Relaxed structures from a DFT study of randomly placed interstitial O atoms in Rh (Fm-3m); 12.0 per 100 lattice sites

They can include metastable forms, forms that only their symmetry keeps from distorting, and reference structures, such as a clean host or a free molecule. Many lattices were held, and may come from another functional. Learned potentials proposed many of the starting structures, and made any amorphous part.

A periodic cell (25 O and 208 Rh atoms), relaxed in PBEsol with the lattice free:
233
Lattice="3.9127 -9.7782 9.7087 3.8946 -7.7801 -11.6008 13.6479 5.8464 -0.0019" pbc="T T T"
Rh 4.008 -7.726 -11.584
Rh 15.549 -1.738 -9.861
Rh 13.789 -4.124 -9.838
Rh 5.975 -7.889 -9.722
Rh 8.052 -5.976 -9.7
Rh 11.608 -5.855 -9.658
Rh 17.941 -3.946 -9.69
Rh 9.746 -3.818 -9.657
O 12.716 -2.907 -8.801
O 6.903 -4.781 -8.66
O 16.509 -3.004 -8.745
Rh 15.878 -0.146 -7.888
Rh 7.716 -8.095 -7.849
Rh 5.929 -6.221 -7.756
Rh 9.867 -5.686 -7.8
Rh 5.888 -9.88 -7.657
Rh 9.757 -9.836 -7.725
Rh 11.625 -7.82 -7.686
Rh 13.54 -5.913 -7.683
Rh 17.574 -5.845 -7.748
Rh 13.855 -1.854 -7.657
Rh 4.062 -7.871 -7.555
Rh 15.412 -4.119 -7.592
Rh 11.607 -3.952 -7.589
Rh 7.979 -3.641 -7.543
O 8.755 -6.876 -6.761
O 4.926 -4.86 -6.772
Rh 5.871 -11.72 -5.787
Rh 9.72 -11.713 -5.848
Rh 7.819 -9.833 -5.824
Rh 11.676 -9.824 -5.764
Rh 5.919 -7.881 -5.764
Rh 13.648 -7.841 -5.818
Rh 17.588 -7.766 -5.829
Rh 11.729 -5.871 -5.804
Rh 15.52 -5.881 -5.753
Rh 13.603 -3.975 -5.751
Rh 17.55 -4.026 -5.816
Rh 2.21 -3.916 -5.751
Rh 15.611 -2.115 -5.765
Rh 7.877 -1.737 -5.807
Rh 9.889 -8.009 -5.677
Rh 7.762 -5.607 -5.682
Rh 9.803 -3.852 -5.709
Rh 6.021 -3.633 -5.704
Rh 11.696 -2.04 -5.734
Rh 13.64 -0.269 -5.658
Rh 3.843 -6.094 -5.648
Rh 9.902 -13.49 -3.956
Rh 15.401 -11.814 -4
Rh 6.056 -9.651 -3.966
Rh 17.705 -9.542 -3.976
Rh 3.785 -8.061 -3.961
Rh 11.865 -7.72 -4.008
Rh 9.899 -6.005 -3.982
Rh 17.379 -6.027 -3.997
Rh 6.011 -5.658 -3.973
Rh 6.043 -1.643 -3.987
Rh 9.571 -9.906 -3.944
Rh 13.631 -9.737 -3.887
Rh 7.843 -7.774 -3.85
Rh 15.521 -7.819 -3.88
Rh 19.528 -7.736 -3.866
Rh 13.621 -5.853 -3.86
Rh 3.872 -4.136 -3.931
Rh 15.569 -3.99 -3.858
Rh 7.737 -3.594 -3.919
Rh 11.857 -0.233 -3.895
Rh 13.801 1.758 -3.873
Rh 7.79 -11.739 -3.847
Rh 11.708 -3.969 -3.839
Rh 1.947 -2.319 -3.818
Rh 13.711 -2.098 -3.831
Rh 9.77 -1.889 -3.825
Rh 15.632 -0.157 -3.838
Rh 11.58 -11.535 -3.661
O 4.859 -10.73 -2.917
O 16.483 -10.633 -2.92
O 10.695 -8.757 -2.857
O 4.912 -6.858 -2.927
O 8.773 -4.867 -2.872
O 4.928 -2.853 -2.94
O 10.635 0.959 -2.911
O 8.849 -14.648 -2.82
Rh 19.524 -9.666 -1.964
Rh 17.524 -7.809 -1.977
Rh 15.525 -5.883 -2.015
Rh 11.881 -2.118 -2.023
Rh 12.117 1.868 -1.99
Rh 15.607 -13.682 -1.862
Rh 13.627 -11.705 -1.899
Rh 9.714 -11.639 -1.884
Rh 7.858 -9.746 -1.899
Rh 13.525 -7.722 -1.93
Rh 11.652 -5.838 -1.905
Rh 2.014 -3.994 -1.888
Rh 13.678 -3.98 -1.942
Rh 15.608 -2.011 -1.915
Rh 9.27 -0.056 -1.937
Rh 13.795 -0.13 -1.947
Rh 5.854 0.033 -1.887
Rh 11.721 -13.599 -1.84
Rh 17.566 -11.817 -1.837
Rh 15.328 -9.545 -1.814
Rh 5.985 -7.953 -1.763
Rh 3.773 -5.811 -1.762
Rh 17.425 -3.784 -1.77
Rh 9.867 -3.742 -1.751
Rh 7.68 -2.02 -1.807
Rh 3.794 -1.757 -1.835
Rh 13.648 3.857 -1.772
Rh 10.029 -15.707 -1.673
Rh 7.682 -13.528 -1.748
Rh 5.936 -11.785 -1.718
Rh 11.837 -9.833 -1.726
Rh 9.591 -7.63 -1.739
Rh 7.638 -5.963 -1.722
Rh 5.901 -4.043 -1.731
O 10.697 2.852 -1.057
O 10.713 -0.967 -0.956
Rh 17.612 -9.793 -0.171
Rh 17.345 -5.953 -0.185
Rh 9.674 -13.468 -0.092
Rh 15.445 -11.525 -0.101
Rh 15.337 -7.641 -0.113
Rh 13.884 1.784 -0.087
Rh 11.75 4.234 -0.091
Rh 7.953 -15.631 0.019
Rh 7.851 -11.602 0.048
Rh 6.059 -9.661 0.006
Rh 11.627 -7.747 0.014
Rh 13.569 -5.797 0.009
Rh 11.741 -3.922 -0.002
Rh 15.546 -3.856 -0.025
Rh 2.06 -1.986 -0.03
Rh 13.714 -1.966 -0.031
Rh 9.535 1.732 0.046
Rh 5.886 1.934 0.047
Rh 11.73 -11.694 0.072
Rh 9.753 -9.718 0.058
Rh 13.586 -9.748 0.103
Rh 3.892 -7.806 0.07
Rh 7.815 -7.789 0.13
Rh 19.431 -7.835 0.05
Rh 5.804 -5.902 0.109
Rh 9.732 -5.803 0.068
Rh 3.892 -3.962 0.067
Rh 7.74 -3.961 0.098
Rh 5.809 -2.026 0.053
Rh 7.629 -0.073 0.075
Rh 15.627 -0.084 0.067
Rh 4.024 -0.036 0.081
Rh 11.892 0.139 0.096
Rh 9.546 -2.072 0.194
O 4.809 -10.734 1.026
O 16.522 -8.692 1.044
O 12.618 2.842 0.982
Rh 11.85 -2.03 1.711
Rh 7.752 -13.546 1.753
Rh 13.468 -7.911 1.825
Rh 15.699 -5.609 1.794
Rh 9.824 -11.61 1.934
Rh 11.666 -9.721 1.936
Rh 9.755 -7.763 1.949
Rh 11.647 -5.797 1.92
Rh 13.637 -3.868 1.894
Rh 3.926 -2.072 1.926
Rh 9.468 0.057 1.887
Rh 13.695 -11.659 2.028
Rh 7.859 -9.698 1.991
Rh 5.85 -7.77 1.955
Rh 17.611 -7.375 1.99
Rh 3.893 -5.887 1.958
Rh 7.779 -5.874 1.974
Rh 2.044 -3.988 1.976
Rh 5.801 -3.979 1.965
Rh 9.643 -3.957 1.953
Rh 7.689 -2.049 1.978
Rh 15.531 -1.908 1.977
Rh 5.858 -0.114 2.022
Rh 13.695 0.001 1.962
Rh 17.367 -3.674 2.085
Rh 11.542 1.718 2.137
Rh 6.039 -11.72 2.17
Rh 15.545 -9.933 2.17
O 14.869 -7.019 2.83
O 18.554 -8.87 2.855
O 10.721 -0.998 2.892
Rh 11.527 -3.676 3.657
Rh 8.021 -11.767 3.764
Rh 9.753 -9.652 3.84
Rh 5.673 -9.559 3.776
Rh 11.651 -7.753 3.827
Rh 9.716 -5.87 3.846
Rh 13.687 -5.848 3.779
Rh 13.676 -9.701 3.933
Rh 7.786 -7.82 3.853
Rh 3.834 -7.67 3.876
Rh 5.795 -5.897 3.863
Rh 3.93 -3.958 3.886
Rh 7.734 -3.994 3.869
Rh 15.497 -3.81 3.874
Rh 9.494 -2.036 3.946
Rh 13.622 -1.92 3.858
Rh 15.58 0.034 3.865
Rh 17.589 -5.79 4.015
Rh 15.888 -8.045 4.11
Rh 11.851 0.072 4.054
O 6.817 -10.706 4.89
O 12.546 -4.767 4.856
Rh 13.515 -7.62 5.634
Rh 17.334 -3.731 5.643
Rh 11.697 -9.591 5.747
Rh 7.655 -6.016 5.654
Rh 9.844 -3.79 5.652
Rh 15.584 -1.831 5.732
Rh 5.788 -7.786 5.8
Rh 9.713 -7.805 5.817
Rh 3.905 -5.822 5.831
Rh 11.722 -1.925 5.815
Rh 11.462 -5.991 5.919
Rh 15.646 -5.89 5.858
Rh 13.784 -3.722 5.932
Rh 7.905 -9.557 6.011
O 4.919 -10.591 6.768
O 8.76 -4.906 6.805
Rh 3.766 -7.895 7.617
Rh 13.48 -5.74 7.565
Rh 15.602 -3.846 7.728
Rh 11.627 -7.825 7.795
Rh 7.869 -7.743 7.84
Rh 6.024 -9.53 7.95
Rh 9.824 -6.019 7.992

A periodic cell (25 O and 208 Rh atoms), relaxed in PBEsol with the lattice free:
233
Lattice="3.967 -7.7912 -11.7192 -11.6433 3.907 -7.7345 7.7787 11.6449 -3.9301" pbc="T T T"
Rh -1.676 4.084 -21.631
Rh 0.18 5.867 -21.546
O -2.822 3.005 -20.488
Rh 2.076 5.928 -19.67
Rh -1.673 6.006 -19.709
Rh 0.151 3.926 -19.581
Rh 0.166 7.779 -19.647
Rh -5.7 -1.964 -19.522
Rh -3.758 -0.037 -19.504
Rh -1.762 1.824 -19.365
Rh -4.126 4.004 -19.392
O -2.721 5.006 -18.421
Rh 4.064 5.836 -18.033
Rh -7.81 -2.093 -17.755
Rh -5.628 0.159 -17.763
Rh 6.076 3.661 -17.775
Rh 2.27 4.053 -17.822
Rh 0.286 5.734 -17.751
Rh -5.701 -3.917 -17.671
Rh -3.873 -2.078 -17.729
Rh 0.074 1.824 -17.676
Rh 1.893 7.879 -17.742
Rh -1.712 0.04 -17.627
Rh -3.728 1.963 -17.611
Rh 3.984 1.963 -17.627
Rh -2.08 7.872 -17.617
Rh 1.976 0.014 -17.541
Rh -0.111 9.661 -17.538
Rh -1.682 3.728 -17.39
Rh -3.938 6.002 -17.248
O -6.783 -0.896 -16.617
O 1.076 3.09 -16.613
O 4.921 4.773 -16.617
O -0.922 6.723 -16.566
O 3.035 6.761 -16.605
O -2.866 -0.987 -16.466
Rh -5.782 1.987 -15.971
Rh 8.025 3.64 -15.906
Rh 0.144 -3.999 -15.661
Rh -3.708 -3.883 -15.75
Rh -5.596 -2.088 -15.663
Rh 3.781 0.129 -15.748
Rh -3.703 3.869 -15.692
Rh 2.319 9.531 -15.725
Rh 1.942 -1.987 -15.569
Rh -1.812 1.874 -15.581
Rh 5.864 1.932 -15.615
Rh -1.939 9.802 -15.605
Rh -1.666 -2.142 -15.459
Rh 0.061 -0.059 -15.546
Rh -8.137 -0.003 -15.502
Rh 1.955 1.83 -15.457
Rh 3.731 3.746 -15.465
Rh 5.834 6.126 -15.53
Rh -3.812 7.855 -15.47
Rh 0.252 7.895 -15.51
Rh -3.982 0.196 -15.43
Rh -5.717 5.587 -15.392
Rh 1.847 5.713 -15.43
Rh -0.102 3.989 -15.321
Rh -2.02 5.726 -15.282
Rh 3.978 7.751 -15.168
O 6.74 4.547 -14.803
O 1.196 10.761 -14.772
O 4.883 -1.054 -14.698
O -6.815 1.079 -14.561
O -4.836 2.833 -14.485
Rh -1.647 -4.129 -13.82
Rh -3.813 -1.869 -13.839
Rh 6.259 0.009 -13.806
Rh 9.811 3.832 -13.842
Rh -1.713 7.923 -13.803
Rh 0.119 -5.979 -13.744
Rh -5.885 -0.408 -13.663
Rh 3.688 1.974 -13.675
Rh 7.881 1.986 -13.722
Rh 7.793 5.726 -13.731
Rh -3.829 9.821 -13.71
Rh 3.759 -2.221 -13.603
Rh 0.058 -1.93 -13.563
Rh -1.801 -0.09 -13.605
Rh 1.945 -0.079 -13.624
Rh -0.023 1.888 -13.597
Rh -4.007 5.621 -13.602
Rh -5.759 7.788 -13.56
Rh 0.088 9.679 -13.584
Rh -1.877 11.688 -13.646
Rh 1.762 -3.831 -13.461
Rh -3.469 1.866 -13.485
Rh 5.649 3.659 -13.479
Rh -1.877 3.874 -13.46
Rh 1.915 3.93 -13.54
Rh 3.906 5.755 -13.538
Rh 0.055 5.852 -13.493
Rh 2.02 7.748 -13.513
Rh 5.914 7.818 -13.505
Rh 3.98 9.746 -13.495
Rh -7.944 2.173 -13.405
Rh -6.002 3.941 -13.396
O -2.757 -2.998 -12.683
O 4.923 0.907 -12.638
O -2.84 6.824 -12.624
O 8.764 6.894 -12.615
O -4.928 0.885 -12.544
Rh 5.975 -2.026 -11.897
Rh -3.919 11.819 -11.893
Rh 1.988 -5.936 -11.834
Rh 3.979 -3.981 -11.768
Rh 3.942 -0.532 -11.752
Rh -7.897 0.169 -11.814
Rh 1.812 2.049 -11.809
Rh 7.826 3.865 -11.804
Rh -1.685 9.655 -11.843
Rh 1.843 -1.966 -11.653
Rh 9.86 5.596 -11.711
Rh -5.988 5.742 -11.693
Rh 5.875 5.878 -11.724
Rh 0.102 7.792 -11.694
Rh 3.969 7.771 -11.663
Rh -3.831 8.24 -11.703
Rh 2.033 9.715 -11.678
Rh -5.837 9.83 -11.697
Rh 0.077 11.722 -11.708
Rh -1.872 13.59 -11.739
Rh -3.839 15.475 -11.744
Rh -0.007 -3.847 -11.643
Rh 0.069 0.004 -11.63
Rh -1.783 1.875 -11.572
Rh -9.767 2.006 -11.586
Rh -3.894 3.809 -11.594
Rh 0.055 3.871 -11.616
Rh 3.884 3.901 -11.609
Rh 2.032 5.823 -11.646
Rh -5.985 2.108 -11.457
Rh -7.843 3.939 -11.523
Rh -1.773 5.695 -11.464
Rh 7.63 7.964 -11.48
Rh -1.735 -1.839 -11.45
Rh -3.632 -0.106 -11.446
Rh 5.917 2.119 -11.426
O 2.88 0.799 -10.805
O -4.729 6.82 -10.691
O -2.87 10.708 -10.702
Rh 2.086 -3.861 -9.992
Rh 5.718 -0.021 -9.855
Rh 6.091 4.156 -9.875
Rh -1.967 3.697 -9.798
Rh 3.962 5.835 -9.76
Rh 0.218 6.006 -9.849
Rh 7.833 5.953 -9.768
Rh -1.971 7.821 -9.785
Rh 2.044 7.8 -9.791
Rh 0.09 9.748 -9.837
Rh 3.926 9.71 -9.765
Rh 2.005 11.637 -9.835
Rh 0.117 13.641 -9.795
Rh 3.817 -2.036 -9.704
Rh 0.101 1.913 -9.666
Rh 3.92 1.935 -9.693
Rh -7.782 1.958 -9.67
Rh -3.818 1.953 -9.652
Rh -9.697 3.863 -9.686
Rh 1.977 3.86 -9.719
Rh -7.768 5.83 -9.665
Rh 5.811 7.783 -9.705
Rh 9.642 7.841 -9.715
Rh -1.712 11.834 -9.652
Rh 0.027 -1.979 -9.59
Rh -1.832 0.025 -9.603
Rh -5.811 3.916 -9.638
Rh -3.686 5.655 -9.556
Rh -5.947 7.865 -9.589
Rh 1.799 -0.174 -9.524
Rh -5.619 0.15 -9.521
Rh -4.022 9.639 -9.547
O 5.057 3.055 -8.672
O -0.88 4.901 -8.688
Rh -0.147 7.975 -7.986
Rh 2.101 5.754 -7.932
Rh 3.923 7.759 -7.862
Rh 2.004 9.664 -7.903
Rh 5.866 9.705 -7.851
Rh 0.166 11.582 -7.915
Rh 3.92 11.57 -7.9
Rh 3.86 -0.071 -7.765
Rh -5.782 1.99 -7.753
Rh -7.733 3.877 -7.797
Rh -5.784 5.809 -7.772
Rh 5.88 5.881 -7.796
Rh -3.869 7.736 -7.758
Rh 7.782 7.808 -7.838
Rh -1.931 9.789 -7.832
Rh -1.946 -1.875 -7.685
Rh 1.874 -1.898 -7.657
Rh -3.801 0.035 -7.717
Rh -0.006 0.016 -7.686
Rh -1.894 1.939 -7.714
Rh 1.992 1.89 -7.745
Rh -3.858 3.847 -7.716
Rh 0.187 3.697 -7.624
Rh 3.83 4.027 -7.61
Rh -2.047 5.983 -7.59
O 0.912 6.835 -6.863
Rh 5.86 7.787 -5.956
Rh 3.991 9.652 -5.998
Rh 7.79 9.721 -5.958
Rh 5.893 11.616 -5.983
Rh -3.855 1.919 -5.893
Rh -5.752 3.892 -5.856
Rh 3.997 5.898 -5.865
Rh -0.022 -1.863 -5.76
Rh -1.922 -0.016 -5.83
Rh 1.894 0.056 -5.789
Rh -0.001 1.904 -5.796
Rh 3.845 1.905 -5.838
Rh 2.004 3.776 -5.844
Rh -1.947 3.863 -5.815
Rh -3.878 5.801 -5.789
Rh -0.168 5.734 -5.704
Rh 2.09 7.919 -5.748
Rh -2.064 1.771 -4.053
Rh 2.098 5.686 -4.138
Rh 5.917 9.727 -4.067
Rh -5.697 1.881 -4.022
Rh 3.912 3.835 -3.983
Rh 0.15 3.957 -4.01
Rh 3.998 7.88 -4.005
Rh 0.021 0.025 -3.89
Rh 1.947 1.927 -3.881
O -1.032 2.917 -2.887
Rh 3.804 5.676 -2.188
Rh 1.966 3.817 -1.999
Rh 0.151 1.789 -1.848

A periodic cell (25 O and 208 Rh atoms), relaxed in PBEsol with the lattice free:
233
Lattice="0.025 7.7986 11.6965 0.0323 -11.6923 7.7937 15.5433 -0.0145 0.043" pbc="T T T"
Rh 15.514 -0.034 0.09
Rh 7.763 -0.076 0.151
Rh 11.773 0.123 0.243
O 2.988 -1.009 0.967
Rh 0.019 -1.978 1.927
Rh 11.719 -1.966 1.972
Rh 9.706 -0.053 2.037
Rh 13.665 -0.085 2.022
Rh 5.833 -0.032 1.966
Rh 1.811 0.149 2.017
Rh 7.783 -1.998 2.072
Rh 4.09 -2.059 2.166
Rh 15.378 -4.024 3.795
Rh 9.946 -2.072 3.799
Rh 2.12 -1.747 3.792
Rh 7.626 0.092 3.781
Rh 5.895 -5.878 3.943
Rh 13.629 -1.933 3.94
Rh 15.547 -0.072 3.902
Rh 3.985 0.007 3.913
Rh 1.995 1.873 3.916
Rh 5.831 1.962 3.884
Rh 1.877 -5.727 3.991
Rh 3.926 -3.942 4.033
Rh 11.787 -3.831 3.994
Rh 5.875 -1.993 4.008
Rh 11.67 -0.091 3.996
Rh 13.609 1.754 3.962
Rh 9.727 1.876 3.966
Rh 13.619 -5.895 4.05
Rh 9.916 -5.665 4.12
Rh 8.011 -3.722 4.152
O 0.952 -2.865 4.855
O 8.772 -0.99 4.91
O 4.808 -6.939 5.069
Rh 15.466 1.666 5.742
Rh 13.731 3.647 5.711
Rh 3.923 -1.93 5.842
Rh 1.996 -0.016 5.842
Rh 3.9 1.9 5.801
Rh 7.749 1.862 5.833
Rh 9.763 -7.776 5.893
Rh 1.877 -7.717 5.9
Rh 13.624 -7.72 5.913
Rh 11.712 -5.772 5.88
Rh 15.547 -5.813 5.942
Rh 5.834 -3.938 5.904
Rh 13.606 -3.829 5.868
Rh 11.652 -1.936 5.921
Rh 5.84 -0.014 5.851
Rh 13.516 -0.028 5.917
Rh 11.67 1.942 5.87
Rh 5.771 3.786 5.853
Rh 9.669 3.812 5.852
Rh 7.814 -5.842 5.955
Rh 2.008 -3.98 6.05
Rh 9.785 -3.883 5.972
Rh 15.391 -1.764 6.027
Rh 9.852 0.129 6.047
Rh 3.757 -5.739 6.13
Rh 7.627 -2.068 6.063
Rh 6.036 -7.906 6.211
O 0.978 2.886 6.805
Rh 7.598 3.733 7.622
Rh 9.63 -9.946 7.75
Rh 11.811 -7.607 7.708
Rh 13.507 -5.618 7.726
Rh 1.967 -1.881 7.75
Rh 5.796 1.867 7.739
Rh 3.985 -11.282 7.771
Rh 1.891 -9.758 7.766
Rh 0.098 -7.878 7.758
Rh 3.929 -7.855 7.813
Rh 7.949 -7.842 7.847
Rh 5.84 -5.826 7.849
Rh 9.779 -5.847 7.797
Rh 7.761 -3.95 7.823
Rh 11.623 -3.895 7.794
Rh 3.933 -3.793 7.778
Rh 15.502 -3.783 7.798
Rh 5.794 -1.901 7.784
Rh 9.661 -1.939 7.782
Rh 13.519 -1.921 7.804
Rh 3.93 -0.022 7.752
Rh 7.75 0.016 7.789
Rh 11.679 0.034 7.847
Rh 0.062 0.069 7.775
Rh 9.682 1.944 7.839
Rh 13.623 1.96 7.796
Rh 3.917 3.758 7.777
Rh 6.01 -9.767 7.909
Rh 13.591 -9.686 7.924
Rh 1.895 -5.884 7.875
Rh 2.107 1.774 7.918
Rh 11.55 3.676 7.901
Rh 15.399 3.985 7.982
O 8.712 4.867 8.749
O 10.774 -8.816 8.829
O 14.555 -6.759 8.921
Rh 2.119 -3.913 9.529
Rh 11.459 -2.065 9.547
Rh 2.112 -8.003 9.607
Rh 7.893 -5.985 9.584
Rh 5.704 -3.682 9.587
Rh 15.402 -1.817 9.616
Rh 13.752 0.171 9.594
Rh 3.777 5.596 9.556
Rh 11.838 5.68 9.631
Rh 5.894 -7.879 9.665
Rh 3.966 -5.897 9.71
Rh 9.657 -3.932 9.684
Rh 13.531 -3.824 9.722
Rh 7.78 -1.951 9.668
Rh 3.889 -1.815 9.689
Rh 1.953 -0.038 9.725
Rh 5.848 0.004 9.684
Rh 9.707 0.011 9.663
Rh 3.958 1.895 9.702
Rh 0.041 1.958 9.734
Rh 7.731 1.952 9.663
Rh 1.952 3.785 9.69
Rh 5.822 3.853 9.696
Rh 3.994 -9.763 9.807
Rh 15.529 -9.798 9.766
Rh 7.847 -9.743 9.79
Rh 11.65 -5.836 9.803
Rh 0.066 -5.374 9.788
Rh 11.695 1.901 9.784
Rh 9.881 3.801 9.831
Rh 13.564 3.791 9.807
Rh 13.435 -7.993 9.949
Rh 0.121 5.736 9.872
Rh 7.636 5.946 9.924
Rh 11.806 -9.968 10.024
Rh 9.676 -7.709 9.965
O 12.748 -1.119 10.623
O 1.045 -6.826 10.686
O 6.803 -4.82 10.7
O 0.947 -2.906 10.744
O 4.823 6.686 10.754
O 10.732 6.753 10.797
Rh 3.802 -3.692 11.423
Rh 11.511 -3.741 11.529
Rh 7.791 0.006 11.488
Rh 2.109 1.797 11.524
Rh 9.633 2.041 11.463
Rh 3.933 -7.894 11.632
Rh 5.922 -6.298 11.643
Rh 13.815 -6.058 11.592
Rh 9.588 -5.815 11.643
Rh 5.879 -1.892 11.599
Rh 9.714 -1.894 11.553
Rh 5.816 1.983 11.572
Rh 7.761 3.884 11.584
Rh 15.393 3.928 11.617
Rh 1.875 5.59 11.632
Rh 3.971 0.026 11.665
Rh 11.698 -0.02 11.743
Rh 15.519 0.01 11.69
Rh 13.604 1.924 11.732
Rh 3.904 3.824 11.65
Rh 13.611 5.859 11.722
Rh 15.524 -8.087 11.776
Rh 7.854 -7.919 11.776
Rh 11.621 -7.809 11.778
Rh 2.186 -5.707 11.795
Rh 7.928 -3.729 11.837
Rh 2.038 -1.714 11.82
Rh 11.714 3.88 11.769
Rh 13.796 -2.164 11.869
Rh 5.983 5.684 11.917
Rh 9.609 5.659 11.932
Rh 0.042 -4.006 12.083
O 4.826 -4.95 12.494
O 12.759 -4.813 12.61
O 1.024 2.901 12.707
O 10.681 1.173 12.82
Rh 7.867 1.907 13.192
Rh 2.137 -7.742 13.432
Rh 7.888 -1.714 13.445
Rh 6.024 0.196 13.423
Rh 11.304 -5.762 13.49
Rh 3.917 -2.06 13.478
Rh 0.108 -6.088 13.588
Rh 7.792 -5.894 13.611
Rh 2.257 -3.942 13.607
Rh 5.884 -3.867 13.632
Rh 1.899 0.115 13.603
Rh 3.88 1.959 13.627
Rh 5.74 3.878 13.573
Rh 13.649 3.979 13.646
Rh 9.708 -3.717 13.674
Rh 11.781 -2.026 13.748
Rh 15.575 -1.768 13.712
Rh 9.867 -0.344 13.707
Rh 13.589 -0.028 13.701
Rh 9.807 3.844 13.715
Rh 15.379 1.784 13.818
Rh 3.896 -5.975 13.863
Rh 13.726 -3.725 13.914
Rh 11.906 2.15 13.909
Rh 2.148 4.03 13.856
O 12.566 -6.875 14.475
O 4.953 -0.888 14.631
O 7.091 2.988 14.609
O 6.902 -2.732 14.749
O 8.817 1.021 14.68
Rh 0.303 -3.95 15.115
Rh 2.044 -1.837 15.374
Rh 9.878 -5.711 15.45
Rh 3.516 0.129 15.533
Rh 1.946 -5.94 15.573
Rh 5.896 -5.892 15.594
Rh 13.661 -5.785 15.587
Rh 7.946 -4.051 15.672
Rh 3.986 -3.874 15.671
Rh 11.726 -3.836 15.666
Rh 9.808 -1.938 15.712
Rh 13.607 -1.844 15.712
Rh 11.695 0.013 15.665
Rh 15.57 0.014 15.718
Rh 7.71 -0.099 15.845
Rh 5.819 -1.86 16.095
O 1.051 -2.934 16.644
O 14.763 -4.646 16.657
Rh 6.024 -3.826 17.545
Rh 9.664 -3.836 17.462
Rh 3.732 -1.835 17.503
Rh 7.877 -1.989 17.648
Rh 11.686 -1.873 17.619
Rh 2.143 -4.097 17.731
Rh 15.408 -1.823 17.728
Rh 13.497 -3.694 17.776
